Relaxed point defects in Ba2GaSbO6 (Fm-3m)

Each is one defect in a periodic cell, named by the atoms that it adds and removes. Nearby atoms may have rearranged, and its site needn't be the most stable one. Unless it was free, the lattice is the bulk crystal's, which may come from another functional.

O in place of one Sb atom (Ba12Ga6O37Sb5, charge -2, atomic moments summing to 0.9 μB), loosely relaxed in r2SCAN:
60
Lattice="8.0594 -4.0297 4.0297 8.0594 4.0297 -4.0297 4.0297 8.0594 4.0297" pbc="T T T"
Ba 10.019 6.078 -1.97
O 8.026 4.083 -1.944
O 12.035 7.666 -0.394
Ga 12.049 3.814 -0.061
O 14.063 4.044 -0.05
O 12.097 6.301 -0.146
Sb 4.026 0.047 0.043
Ga 8.058 -0.006 0.029
O 10.113 0.012 0.048
O 14.051 0.046 0.02
O 12.061 1.953 -0.007
Sb 8.053 4.051 0.022
O 10.117 4.109 -0.009
O 7.963 6.007 0.021
O 9.779 8.045 -0.017
O 12.087 10.294 -0.021
O 2.048 0.084 0.063
O 6.003 0.059 0.083
O 4.036 2.056 0.06
O 8.083 2.086 0.051
O 5.99 4.029 0.082
Ba 13.936 9.896 1.841
O 16.038 3.984 1.932
Ba 10.117 6.201 1.944
Ba 14.034 6.19 1.911
Ba 10.228 9.906 1.861
O 8.074 -0.038 2.011
O 12.104 -0.009 1.956
Ba 10.058 2.011 2.003
Ba 14.104 2.006 2.018
Ba 6.095 2.063 2.049
O 12.088 4.038 1.978
O 8.15 4.053 1.975
O 16.195 8.037 2.041
O 4.014 0.057 2.054
O 7.99 8.092 2.095
Ba 5.989 5.968 2.179
O 12.073 8.033 2.235
O 4.039 3.887 2.272
Ga 12.113 -0.06 3.817
Ga 8.049 -4.001 4.025
O 8.032 -2.019 3.997
O 10.104 -0.054 4.049
Sb 8.054 -0.013 4.018
O 8.134 1.927 3.987
O 12.072 1.977 4.039
O 6.33 4.004 4.004
Ga 8.149 4.047 4.022
O 10.081 3.999 4.004
Sb 12.082 4.003 4.004
O 14.08 4.003 4.002
Ga 16.013 4.016 4.037
O 12.075 5.97 4.04
O 16.036 6.063 4.009
Sb 16.11 8.025 3.999
O 8.121 6.13 4.065
O 12.087 4.038 5.972
Ba 10.064 6.014 6.006
Ba 14.102 6.007 6.017
Ba 10.134 1.92 6.177

O in place of one Sb atom (Ba12Ga6O37Sb5, charge -4, atomic moments summing to 0.9 μB), loosely relaxed in r2SCAN:
60
Lattice="8.0594 -4.0297 4.0297 8.0594 4.0297 -4.0297 4.0297 8.0594 4.0297" pbc="T T T"
Ba 6.206 2.034 -1.98
O 8.102 4.102 -1.959
Ba 10.209 5.988 -2.05
O 10.896 7.712 -0.297
O 4.085 1.957 -0.083
Ga 12.049 3.941 -0.052
Ga 0.029 0.032 0.012
O 6.025 0.002 0.047
Sb 12.102 -0.004 0.01
O 14.058 0.064 0.05
O 12.102 2.022 0.034
O 14.198 3.942 -0.002
O 10.061 3.961 -0.023
O 6.123 4.107 -0.023
Sb 8.101 4.072 0.022
O 12.161 5.748 -0.018
O 8.165 6.074 -0.009
O 12.064 10.312 0.015
Ga 8.032 0.045 0.055
O 10.144 0.038 0.076
O 8.038 2.087 0.083
O 9.814 8.384 0.214
O 4.05 4.009 1.748
O 4.02 -0.089 1.942
Ba 10.239 6.139 1.925
Ba 13.979 6.2 1.855
Ba 13.967 9.924 1.86
O 8.058 -0.042 1.995
O 12.125 0.017 2.033
Ba 10.057 2.027 2.011
Ba 14.126 2.025 2.026
O 16.188 3.989 2.002
O 8.147 4.082 1.98
O 8.042 8.033 1.998
Ba 5.927 2.142 2.146
O 12.079 3.996 2.064
O 16.177 8.07 2.078
Ba 5.912 5.886 2.181
O 12.099 8.076 2.269
O 10.043 -0.077 3.936
O 8.091 -2.054 4.006
Sb 8.09 -0.025 4.025
Ga 12.11 -0.026 3.963
O 8.136 1.936 4.019
O 12.063 2.052 4.002
O 6.296 4.007 4.029
Ga 8.118 4.046 4.012
O 10.057 4.021 4.042
Sb 12.075 4.017 4.023
O 14.079 3.992 4.011
Ga 15.963 4.002 4.015
O 12.099 5.98 4.048
O 8.136 6.069 3.986
O 16.06 6.067 4.04
Sb 8.091 8.032 3.986
O 6.112 8.08 3.986
O 12.082 4.043 5.988
Ba 10.061 6.04 6.027
Ba 14.123 6.009 6.015
Ba 10.209 1.942 6.123

Ba in place of one O atom (Ba13Ga6O35Sb6, charge +2), loosely relaxed in r2SCAN:
60
Lattice="8.0594 -4.0297 4.0297 8.0594 4.0297 -4.0297 4.0297 8.0594 4.0297" pbc="T T T"
O 8.107 4.032 -2.089
Ba 10.129 6.241 -1.824
O 6.084 3.99 -0.076
Sb 8.103 3.998 -0.051
O 10.099 4.027 -0.065
O 10.027 -0.005 0.021
Ga 15.531 0.112 0.003
O 4.012 2.038 0.004
O 8.1 2.016 -0.029
O 12.083 1.956 0.015
Ga 12.099 4.02 -0.007
O 14.12 3.984 0.001
O 8.086 6.011 -0.036
O 12.119 6.085 0.009
O 10.115 8.115 0.025
Sb 12.137 8.099 0.021
O 12.16 10.115 0.005
Ba 6.099 5.817 1.791
Ba 10.068 -1.866 1.867
O 4.038 -0.003 2.045
O 8.067 -0.017 2.046
O 12.031 -0.006 1.992
O 4.056 4.044 2.032
O 8.096 4.005 1.959
O 12.078 4.012 2.03
O 16.105 4.015 2.02
Ba 10.123 5.982 1.966
Ba 14.088 5.99 1.976
O 8.043 8.036 1.977
O 12.137 8.061 2.007
Ba 10.09 10.069 1.997
Ba 10.063 2.049 2.063
Ba 6.095 2.052 2.065
Ba 14.047 2.062 2.066
O 16.074 8.034 2.059
Ba 14.149 9.892 2.188
O 8.065 -2.062 4.039
Sb 8.049 -0.005 4.037
Ga 12.063 -0.031 4.007
O 8.058 1.999 4.038
O 12.07 1.999 4.041
Ga 8.066 4.026 4.038
Sb 12.077 4.019 4.049
Ga 16.097 4.048 4.047
O 6.073 4.064 4.01
O 8.061 6 4.021
O 12.106 6.011 4.04
O 16.023 6.053 4.03
O 17.889 7.918 4.044
Ba 5.867 8.006 4.023
O 10.338 8.047 4.029
Sb 16.004 8.038 4.039
Sb 8.502 8.057 4.023
Ga 12.177 8.05 4.023
O 10.035 -0.059 4.055
O 10.09 4.027 4.075
O 14.065 3.981 4.078
Ba 10.045 1.974 6.012
Ba 10.051 6.034 6.038
O 12.103 4.03 6.106

Ba in place of one O atom (Ba13Ga6O35Sb6, charge +4), loosely relaxed in r2SCAN:
60
Lattice="8.0594 -4.0297 4.0297 8.0594 4.0297 -4.0297 4.0297 8.0594 4.0297" pbc="T T T"
O 8.146 4.048 -2.185
Ba 10.121 6.179 -1.921
Ba 10.121 1.763 -1.75
O 8.127 2.033 -0.052
O 6.107 3.946 -0.135
Sb 8.132 3.997 -0.076
O 10.123 4.031 -0.095
O 8.077 5.999 -0.076
O 6.306 0.04 -0.026
Sb 4.474 0.066 -0.042
O 3.962 1.947 -0.048
O 12.099 1.977 0.033
Ga 12.106 4.027 0.049
O 14.1 3.974 -0.024
O 12.157 6.028 -0.027
O 10.085 8.022 0.027
Sb 12.14 8.018 0.004
O 12.104 9.968 -0.014
O 10.048 -0.045 0.078
Sb 11.999 -0.037 0.052
Ga 15.493 0.463 0.056
Ba 6.101 5.733 1.681
O 3.946 0.002 1.844
Ba 10.079 -1.908 1.95
O 8.118 4.014 1.948
Ba 10.161 10.07 1.94
O 12.059 0.007 2.035
Ba 6.126 2.059 2.049
O 4.071 3.975 1.988
O 16.081 4.037 2.004
Ba 10.118 5.98 1.955
Ba 14.104 5.999 2.019
O 12.156 7.985 2
O 8.056 0.017 2.057
Ba 10.071 2.055 2.076
Ba 13.995 2.124 2.116
O 12.073 4.042 2.073
O 7.97 8.041 2.105
O 16.086 8.044 2.08
Ba 5.784 7.597 3.949
O 8.179 -1.937 4.046
Ga 12.025 -0.03 4.001
Sb 8.056 0.063 4.038
O 8.042 2.032 4.042
O 6.099 4.104 3.991
Ga 16.119 4.051 4.008
O 8.036 6.168 4.005
O 10.053 0.009 4.056
O 12.06 2.05 4.077
Ga 8.063 4.006 4.052
Sb 12.063 4.047 4.096
O 14.069 3.992 4.125
O 10.061 4.064 4.105
O 12.083 6.011 4.094
O 16.071 6.029 4.076
O 17.927 7.915 4.054
Ga 12.185 8.007 4.059
Ba 9.995 6.083 6.003
Ba 10.072 1.983 6.066
O 12.073 4.08 6.21

Ba in place of one O atom (Ba13Ga6O35Sb6, charge +3, atomic moments summing to 0.9 μB), loosely relaxed in r2SCAN:
60
Lattice="8.0594 -4.0297 4.0297 8.0594 4.0297 -4.0297 4.0297 8.0594 4.0297" pbc="T T T"
O 8.111 4.036 -2.104
Ba 10.118 6.238 -1.832
O 6.078 3.98 -0.076
O 10.106 4.031 -0.078
O 10.031 -0.007 0.032
Ga 15.519 0.151 0.011
O 3.999 1.961 -0.009
O 8.104 2.026 -0.026
O 12.086 1.966 0.012
Sb 8.105 4.003 -0.049
Ga 12.102 4.018 0
O 14.108 3.979 -0.016
O 8.082 6.016 -0.031
O 12.126 6.072 -0.005
O 10.104 8.103 0.031
Sb 12.137 8.09 0.014
O 12.161 10.109 0.003
Ba 6.084 5.81 1.783
Ba 10.066 -1.871 1.878
O 4.018 -0.005 1.955
O 12.041 -0.009 2.005
O 4.054 4.029 2.021
O 8.102 4.019 1.968
O 12.079 4.017 2.042
O 16.097 4.01 2.007
Ba 10.134 5.977 1.959
Ba 14.092 5.988 1.978
O 12.143 8.05 1.999
Ba 10.108 10.075 1.986
O 8.067 -0.018 2.05
Ba 6.109 2.056 2.07
Ba 10.066 2.053 2.068
Ba 14.037 2.072 2.073
O 8.032 8.047 2.057
O 16.07 8.041 2.052
Ba 14.14 9.879 2.202
O 8.079 -2.064 4.039
Sb 8.049 -0.004 4.035
Ga 12.055 -0.029 4.003
O 8.06 1.995 4.037
O 12.062 2.014 4.049
Ga 8.068 4.021 4.043
O 6.08 4.074 4.003
Ga 16.094 4.05 4.044
O 12.108 6.008 4.048
O 16.025 6.041 4.039
O 8.042 6.092 4.024
O 17.885 7.904 4.031
Ba 5.868 7.954 4.011
Ga 12.187 8.045 4.029
Sb 16.003 8.036 4.044
Sb 8.525 8.068 4.018
O 10.35 8.053 4.02
O 10.046 -0.067 4.052
O 10.077 4.049 4.083
Sb 12.077 4.024 4.059
O 14.075 3.98 4.095
Ba 10.044 1.972 6.015
Ba 10.05 6.036 6.039
O 12.105 4.036 6.126

Ga in place of one O atom (Ba12Ga7O35Sb6, charge +1), loosely relaxed in r2SCAN:
60
Lattice="8.0594 -4.0297 4.0297 8.0594 4.0297 -4.0297 4.0297 8.0594 4.0297" pbc="T T T"
O 8.168 4.006 -1.989
Ba 10.091 6.124 -1.963
Ba 10.159 1.822 -1.789
Ga 15.699 0.424 -0.071
O 6.087 4.012 -0.053
Sb 12.052 -0.037 0.049
O 3.983 1.99 -0.016
O 8.072 1.976 -0.01
O 12.132 1.964 0.045
Sb 8.117 3.991 -0.025
O 10.112 3.983 0.015
Ga 12.105 4.038 -0.006
O 14.1 4.111 0.016
O 8.115 6.032 -0.043
O 12.065 6.044 -0.005
Sb 12.181 8.013 0.004
O 10.177 8.131 -0.021
O 12.412 9.992 -0.01
O 10.069 -0.035 0.062
Ba 6.118 5.88 1.791
O 8.073 4 1.95
Ba 10.056 -1.982 1.989
O 4.019 -0.032 2.036
O 8.039 0.021 2.03
O 12.086 -0.022 2.029
Ba 6.043 2.001 1.982
Ba 10.083 2.027 2.042
O 4.074 4.017 2.009
O 12.096 4.036 2.024
O 16.137 4.081 2.02
Ba 10.089 6.033 1.986
Ba 14.107 6.022 2.033
O 8.062 8.028 1.972
O 12.128 8.045 2.013
Ba 10.114 10.044 2.02
Ba 14.066 2.08 2.074
O 16.133 8.025 2.088
O 10.039 -0.003 4.036
Ga 12.065 -0.03 4.015
Sb 8.037 0.112 4.035
O 12.093 2.011 4.022
O 8.117 2.06 4.034
O 6.104 3.901 4.028
Ga 8.078 4.023 4.023
O 10.084 4.029 4.017
Sb 12.075 4.042 4.008
O 14.086 4.016 4.022
Ga 16.132 4.05 4.032
O 8.075 5.951 4.024
O 12.085 6.054 4.024
Sb 8.089 8.013 4.009
O 10.051 8.036 4.009
Ga 12.077 8.035 4.044
O 7.955 -1.82 4.054
O 16.113 6.042 4.075
Ga 5.546 7.516 4.095
O 18.034 7.983 4.077
Ba 10.124 2.011 6.045
O 12.088 4.054 5.974
Ba 10.006 6.101 5.975

Ga in place of one O atom (Ba12Ga7O35Sb6, charge +3), loosely relaxed in r2SCAN:
60
Lattice="8.0594 -4.0297 4.0297 8.0594 4.0297 -4.0297 4.0297 8.0594 4.0297" pbc="T T T"
O 8.204 3.998 -2.102
Ba 10.101 6.105 -1.984
Ba 10.114 1.817 -1.669
O 6.111 4.02 -0.107
O 8.126 6.036 -0.07
Sb 4.193 0.084 -0.016
Ga 15.796 0.241 -0.008
O 4.027 2.024 -0.013
O 8.055 2.008 0.012
Sb 8.121 4.009 -0.049
O 10.107 4.005 -0.023
Ga 12.11 4.042 0.03
O 14.105 4.036 0
O 12.09 6.042 -0.006
Sb 12.158 8.021 -0.005
O 10.167 8.14 -0.021
O 12.385 10.116 -0.02
Ga 8.076 -0.038 0.05
O 10.071 -0.05 0.086
Sb 12.064 -0.042 0.051
O 12.117 1.972 0.051
Ba 6.082 5.862 1.65
Ba 5.991 -1.987 2.019
Ba 10.064 -1.996 1.995
O 4.002 -0.003 1.96
O 8.035 0.005 2.046
O 12.091 -0.014 2.03
Ba 6.085 2.034 2.025
Ba 14.064 2.074 2.023
O 4.074 4.041 2.006
O 12.066 4.048 2.049
O 16.121 4.046 2.005
O 8.087 4.053 1.967
Ba 10.099 6.035 1.968
Ba 14.1 6.018 2.03
O 8.03 8.037 2.038
O 12.125 8.067 1.995
Ba 10.126 10.069 1.998
Ba 10.066 2.039 2.064
O 16.11 8.054 2.071
O 8.052 -1.959 4.032
Sb 8.048 0.04 4.035
O 10.045 -0.017 4.036
Ga 12.031 0.006 3.993
O 8.078 2.02 4.038
O 12.037 2.049 4.022
O 6.075 3.996 4.012
Ga 8.033 3.985 4.039
O 14.075 4.01 4.036
Sb 12.063 4.06 4.045
Ga 16.123 4.059 4
O 7.643 6.162 4.031
Ga 5.833 7.192 4.029
O 10.128 7.995 4.012
O 10.039 4.126 4.073
O 12.085 6.037 4.062
O 16.118 6.035 4.06
O 18.053 7.995 4.059
Ba 10.074 2.009 6.031
O 12.14 4.025 6.1

Ga in place of one O atom (Ba12Ga7O35Sb6, charge +5), loosely relaxed in r2SCAN:
60
Lattice="8.0594 -4.0297 4.0297 8.0594 4.0297 -4.0297 4.0297 8.0594 4.0297" pbc="T T T"
Ba 10.087 1.96 -1.949
Ba 10.096 6.031 -1.408
Sb 12.103 0.011 0.011
Ga 1.959 1.944 0.04
O 7.99 2.042 -0.036
O 12.092 1.981 0.02
O 9.942 3.947 0.048
O 14.092 3.945 0.024
O 6.05 3.963 -0.017
Ga 4.076 4.082 0.026
O 7.972 5.908 0.036
O 6.003 0.027 0.054
O 14.133 0.003 0.099
O 1.915 0.077 0.121
O 3.829 1.962 0.059
Ga 12.117 3.945 0.054
O 12.088 6.035 0.123
O 10.054 8.067 0.114
Sb 12.1 8.082 0.081
O 12.078 10.11 0.121
Sb 7.992 3.954 0.315
O 12.05 -0.066 2.022
O 3.958 0.006 2.05
Ba 10.059 1.93 2.042
O 12.041 3.95 2.001
O 16.142 3.921 2.019
Ba 14.071 6.038 1.978
Ba 9.979 10.013 2.043
O 8.058 -0.069 2.065
Ba 5.966 1.968 2.108
Ba 14.063 2.003 2.051
O 3.989 4.003 2.089
Ba 6.01 6.035 2.062
Ba 10.058 6.027 2.132
O 16.151 8.05 2.064
O 7.958 8.06 2.087
O 12.041 8.086 2.054
O 7.986 3.972 2.204
O 12.047 1.97 4.045
Sb 12.026 3.972 3.969
O 14.064 3.969 3.963
Ga 16.074 4.05 4.036
O 12.032 5.998 3.955
O 16.132 6.051 3.978
Ga 12.037 8.057 4.015
O 14.099 8.075 3.976
O 8.147 -2.109 4.107
O 10.03 -0.215 4.054
Sb 7.975 0.012 4.057
O 8.063 1.953 4.08
O 6.007 4.027 4.099
Ga 8.045 3.989 4.141
O 10.059 3.979 4.053
O 8.003 6.031 4.085
Sb 8.075 7.968 4.085
Ba 14.061 6.047 5.513
O 12.119 4.032 5.95
Ba 10.057 6.023 6.032
Ba 10.029 1.944 6.051
Ga 11.956 3.904 7.78

Ga in place of one O atom (Ba12Ga7O35Sb6, charge +4, atomic moments summing to 0.8 μB), loosely relaxed in r2SCAN:
60
Lattice="8.0594 -4.0297 4.0297 8.0594 4.0297 -4.0297 4.0297 8.0594 4.0297" pbc="T T T"
Ba 10.086 1.955 -1.944
Ba 10.089 6.026 -1.401
O 5.995 0.015 0.048
O 8.007 1.958 0.039
O 12.107 1.963 0.017
O 14.074 3.946 0.021
O 5.979 3.963 0.035
Ga 4.061 4.085 0.026
O 14.137 -0.01 0.104
O 1.906 0.08 0.13
Ga 1.951 1.949 0.054
O 3.816 1.963 0.068
Ga 12.091 3.942 0.064
O 10.059 3.953 0.103
O 7.996 6.038 0.103
O 12.099 6.046 0.116
O 10.066 8.077 0.115
Sb 12.103 8.081 0.076
O 12.089 10.109 0.13
Sb 8.005 3.956 0.175
O 12.049 -0.073 2.01
O 3.96 -0.004 2.037
Ba 10.049 1.943 2.028
O 16.129 3.941 1.998
O 12.064 3.953 2.022
Ba 6.021 6.017 2.042
Ba 14.072 6.038 1.975
O 12.057 8.084 2.045
O 8.057 -0.1 2.08
Ba 5.978 1.986 2.084
Ba 14.062 2.001 2.065
O 3.971 4.011 2.1
O 7.999 3.986 2.1
Ba 10.052 6.018 2.121
O 16.152 8.037 2.052
O 7.952 8.078 2.108
Ba 9.99 10.016 2.054
O 12.027 1.979 4.049
O 10.048 3.99 4.044
Sb 12.021 3.977 3.98
O 14.046 3.98 3.972
O 12.027 6.009 3.964
O 16.135 6.026 3.982
Ga 12.034 8.056 4.013
O 14.113 8.057 3.971
Sb 16.138 8.053 4.033
O 8.141 -2.106 4.123
O 10.026 -0.21 4.057
Sb 7.961 0.015 4.051
O 8.058 1.962 4.051
O 6.023 4.029 4.081
Ga 8.041 3.994 4.087
Ga 16.074 4.014 4.053
O 7.995 6.021 4.078
Sb 8.069 7.966 4.087
Ba 14.066 6.045 5.527
Ba 10.021 1.946 6.05
O 12.102 4.036 5.965
Ba 10.049 6.018 6.038
Ga 11.966 3.902 7.804

Ga in place of one Ba atom (Ba11Ga7O36Sb6, charge +1), loosely relaxed in r2SCAN:
60
Lattice="8.0594 -4.0297 4.0297 8.0594 4.0297 -4.0297 4.0297 8.0594 4.0297" pbc="T T T"
O 8.092 3.928 -2.021
Ga 10.306 5.819 -0.963
O 8.361 5.998 -0.292
O 10.122 7.752 -0.292
O 4.061 2.051 -0.164
O 12.072 2.025 -0.095
O 14.097 4.043 -0.097
O 6.078 4.078 -0.055
O 12.036 10.042 -0.061
Ga 8.07 -0.003 0.022
O 14.097 0.011 -0.001
Sb 3.937 0.094 -0.006
O 8.087 2.019 0.029
Sb 8.042 3.997 -0.039
O 10.085 4.135 0.012
O 11.989 6.034 0.025
Sb 12.12 8.08 -0.04
O 5.958 0.027 0.107
Ga 12.173 3.953 0.055
Ba 10.063 -2.003 2.012
O 8.085 -0.018 2.012
O 12.072 0.048 1.956
O 3.616 0.424 2.04
Ba 6.04 2.021 2
Ba 10.08 2.002 2.018
Ba 14.143 1.993 1.987
O 4.121 3.982 2.01
O 12.119 4.001 2.027
O 8.044 4.116 1.961
O 16.017 4.111 1.967
Ba 14.104 6.046 2.007
Ba 6.036 6.051 2.001
O 8.118 7.996 1.97
O 16.14 8.028 2.012
O 11.995 8.081 1.966
Ba 10.056 10.09 1.992
Ba 14.092 10.085 1.991
Ba 10.043 6.069 2.179
O 6.012 8.024 3.881
Ga 8.083 -3.972 4.044
O 8.025 -1.998 4.014
Sb 8.086 -0.024 4.031
O 10.062 0.046 4.001
Ga 12.03 -0.025 4.046
O 8.041 2.005 3.968
O 12.092 2.011 4.036
Ga 8.063 4.01 4.042
O 10.079 4.027 3.996
Sb 12.101 4.004 4.027
O 14.113 3.976 4.035
Ga 16.11 4.037 3.958
O 12.097 6.027 3.995
O 16.168 6.03 4.029
O 14.124 8.049 3.972
Sb 16.131 8.052 4.004
O 6.037 4.016 4.062
O 8.034 6.129 4.143
Ba 10.074 1.99 6.008
O 12.057 4.041 6.007
Ba 10.108 6.017 6.036

Ga in place of one Ba atom (Ba11Ga7O36Sb6, charge -1), loosely relaxed in r2SCAN:
60
Lattice="8.0594 -4.0297 4.0297 8.0594 4.0297 -4.0297 4.0297 8.0594 4.0297" pbc="T T T"
Ba 10.068 2.03 -2.027
O 8.039 4.008 -2.012
Ga 10.067 6.032 -2.004
Ga 0.021 0.019 0.017
Sb 4.015 0.016 0.007
O 4.053 2.005 -0.031
O 8.062 2.028 -0.004
O 12.088 2.001 -0.009
Ga 4.01 4.003 0.017
O 6.061 4.027 -0.007
Sb 8.068 4.044 -0.02
O 10.061 4.006 0.019
Ga 12.069 4.049 -0.029
O 14.12 4.027 -0.006
O 8.039 6.036 0.013
O 12.112 6.052 0.02
Ga 8.081 8.038 -0.026
Sb 12.074 8.045 -0.024
O 10.083 8.08 0.016
O 12.087 10.058 -0.009
Ba 10.082 -2.017 2.027
O 4.053 -0.027 1.999
O 8.057 -0.001 2.021
O 12.09 -0.001 1.997
Ba 6.033 2.016 2.008
Ba 10.078 2.011 2.012
Ba 14.11 2.012 2.012
O 8.061 4.028 1.994
O 12.089 4.033 2.02
O 4.053 4.052 2.016
O 16.096 4.054 2
Ba 6.044 6.041 2.004
Ba 14.104 6.045 2.007
Ba 10.066 6.052 1.991
O 8.059 8.06 2.025
O 12.087 8.059 1.992
O 16.118 8.059 2.021
Ba 10.073 10.075 2.011
O 8.037 -2.005 3.999
Sb 8.075 -0.013 4.038
O 10.063 0.028 3.994
O 8.057 2.002 4.022
O 12.091 2.024 4.024
O 6.029 4.032 4.025
Ga 8.056 4.03 4.019
O 10.087 4.029 4.022
Sb 12.093 4.024 4.022
O 14.095 4.036 4.025
O 12.086 6.031 4.022
O 8.06 6.059 4.022
O 16.121 6.057 4.025
O 6.053 8.033 4
O 10.059 8.057 4.023
Ga 12.085 8.063 4.024
O 14.115 8.058 4.023
Sb 16.12 8.06 4.028
O 18.123 8.058 4.018
Ba 10.081 1.994 6.037
O 12.088 4.028 6.026
Ba 10.071 6.047 6.039

Ga in place of one Sb atom (Ba12Ga7O36Sb5, charge -2), loosely relaxed in r2SCAN:
60
Lattice="8.0594 -4.0297 4.0297 8.0594 4.0297 -4.0297 4.0297 8.0594 4.0297" pbc="T T T"
O 8.065 4.045 -1.993
Ba 10.12 6.1 -1.962
O 2.036 0.015 0.005
O 6.024 0.006 0.016
O 10.095 0.013 0.021
Sb 12.089 0.01 0.008
O 14.083 0.022 0.013
O 4.033 1.993 -0.014
O 8.056 2.037 0.014
O 12.086 2.018 0.007
Ga 4.04 4.021 0.037
O 6.066 4.026 -0.015
Sb 8.06 4.034 0.003
O 10.054 4.018 -0.004
O 14.124 4.01 -0.013
Ga 12.079 4.071 -0.007
O 8.045 6.026 0
O 12.09 6.018 -0.002
Ga 8.089 8.059 0.004
O 10.04 8.061 -0.001
Ga 12.092 8.057 0.001
O 12.088 10.108 0.003
Ga 12.098 12.052 0.009
O 4.025 -0.012 1.995
O 8.054 -0.004 2.012
O 12.092 0.007 2.017
Ba 10.071 2.023 2.024
Ba 14.106 2.023 2.022
O 4.03 4.031 1.98
O 8.074 4.032 1.994
O 12.09 4.026 2.036
O 16.104 4.021 1.987
Ba 10.115 6.095 1.967
Ba 14.07 6.096 1.965
O 8.044 8.059 2.037
O 12.09 8.063 2.047
O 16.134 8.069 2.043
Ba 10.115 10.022 1.963
Ba 14.062 10.021 1.965
Ba 5.999 2.071 2.068
Ba 6.005 5.996 2.062
O 8.063 -2.015 4.023
Sb 8.06 -0.006 4.022
O 10.053 -0.011 4.008
O 8.073 1.988 4.02
O 12.089 2.038 4.023
O 6.082 4.032 4.03
Ga 8.032 4.032 4.029
O 10.08 4.03 4.031
Sb 12.09 4.031 4.03
O 14.101 4.032 4.029
O 12.089 6.023 4.037
O 8.074 6.067 4.031
O 16.105 6.075 4.039
Sb 8.06 8.058 4.028
Ga 12.079 8.067 3.992
O 12.088 4.036 6.024
Ba 10.07 6.037 6.038
Ba 14.108 6.039 6.036
Ba 10.106 1.964 6.094

Ga in place of one Sb atom (Ba12Ga7O36Sb5, charge -1, atomic moments summing to 0.8 μB), loosely relaxed in r2SCAN:
60
Lattice="8.0594 -4.0297 4.0297 8.0594 4.0297 -4.0297 4.0297 8.0594 4.0297" pbc="T T T"
O 8.06 4.043 -1.992
Ba 10.107 6.065 -2
O 2.032 0.004 0.001
O 6.028 0.003 0.004
O 10.093 0.006 0.009
Sb 12.089 0.011 0.01
O 14.084 0.01 0.005
O 4.031 1.993 -0.011
O 8.059 2.039 0.013
O 12.087 2.015 0.003
Ga 4.036 4.024 0.029
O 6.062 4.029 -0.003
Sb 8.06 4.035 0.004
O 10.057 4.028 -0.001
O 14.124 4.021 -0.005
Ga 12.084 4.062 -0.006
O 8.056 6.031 -0.002
O 12.09 6.026 -0.004
Ga 8.066 8.06 0.002
O 10.048 8.063 -0.002
Ga 12.089 8.06 0.001
O 12.088 10.096 0.005
Ga 12.095 12.06 0.007
Ba 6.045 -2.017 2.016
Ba 10.074 -2.013 2.013
O 4.03 -0.011 1.993
O 8.058 -0.001 2.016
O 12.09 0.004 2.014
Ba 6.011 2.03 2.037
Ba 10.075 2.016 2.018
Ba 14.104 2.018 2.014
O 4.03 4.027 1.993
O 8.061 4.028 2
O 12.09 4.027 2.035
O 16.116 4.027 1.992
Ba 6.014 6.014 2.048
Ba 10.105 6.076 1.982
Ba 14.074 6.075 1.985
O 8.057 8.063 2.03
O 12.09 8.065 2.036
O 16.121 8.064 2.038
Ba 10.107 10.062 1.995
Ba 14.071 10.056 2.001
O 8.061 -2.012 4.027
Sb 8.06 -0.009 4.02
O 10.056 -0.004 4.021
O 8.062 1.992 4.026
O 12.09 2.036 4.026
O 6.071 4.029 4.032
Ga 8.053 4.031 4.029
O 10.081 4.03 4.03
Sb 12.089 4.032 4.03
O 14.097 4.032 4.029
O 12.089 6.027 4.034
O 8.063 6.061 4.033
O 16.115 6.07 4.033
Sb 8.059 8.057 4.027
Ga 12.083 8.067 4.001
O 12.09 4.035 6.025
Ba 10.104 1.987 6.074

Sb in place of one O atom (Ba12Ga6O35Sb7, charge +1), loosely relaxed in r2SCAN:
60
Lattice="8.0594 -4.0297 4.0297 8.0594 4.0297 -4.0297 4.0297 8.0594 4.0297" pbc="T T T"
Ba 10.151 6.147 -1.961
O 8.1 3.985 -1.93
Ba 10.312 1.662 -1.616
O 6.004 0.027 -0.027
O 8.107 1.967 0.025
O 4.048 2.15 0.013
O 6.148 4.026 -0.018
O 10.109 3.972 0.033
Ga 12.12 4.027 -0.004
O 14.135 4.039 -0.002
Ga 4.054 4.055 -0.001
O 8.121 5.977 -0.038
O 12.128 6.029 0.016
O 10.147 8.006 -0.027
Sb 12.144 7.987 0.032
Ga 8.101 8.052 -0.038
O 11.966 9.95 -0.018
O 14.064 -0.04 0.059
O 12.191 1.932 0.084
Sb 8.137 3.971 0.054
Ba 6.14 5.954 1.859
O 8.079 8.027 1.87
O 8.034 -0.005 2.01
O 12.141 -0.033 2.027
Ba 6.032 2.026 1.992
Ba 10.105 1.994 2.048
O 4.098 4.038 2.049
O 8.073 3.996 2.016
O 12.109 4.025 1.963
O 16.148 4.062 2.004
Ba 10.065 6.048 1.991
Ba 14.132 6.018 2.026
O 12.122 8.043 2.04
Ba 10.089 10.037 2.046
O 4.005 -0.015 2.096
Ba 14.146 2.024 2.052
O 16.213 7.987 2.092
Ga 7.527 -3.416 3.433
Sb 12.09 4.039 3.913
Sb 8.054 0.112 4.011
O 10.048 0.062 4.025
O 12.137 2.013 3.995
O 8.045 2.067 4.021
Ga 8.073 4.036 4.019
O 10.107 4.005 3.999
O 14.086 4.032 3.972
O 8.077 5.961 4.011
O 12.058 6.043 4.015
Ga 12.073 8.023 4.05
Sb 8.03 8.109 3.965
O 8.119 -1.832 4.054
O 6.058 4.06 4.083
O 16.189 6.028 4.056
Sb 16.151 7.984 4.1
O 14.147 7.916 4.154
Sb 5.125 7.424 4.522
O 12.129 4.015 5.859
Ba 9.892 6.22 5.853
Ba 10.102 1.974 6.017
Ba 14.166 6.065 6.014
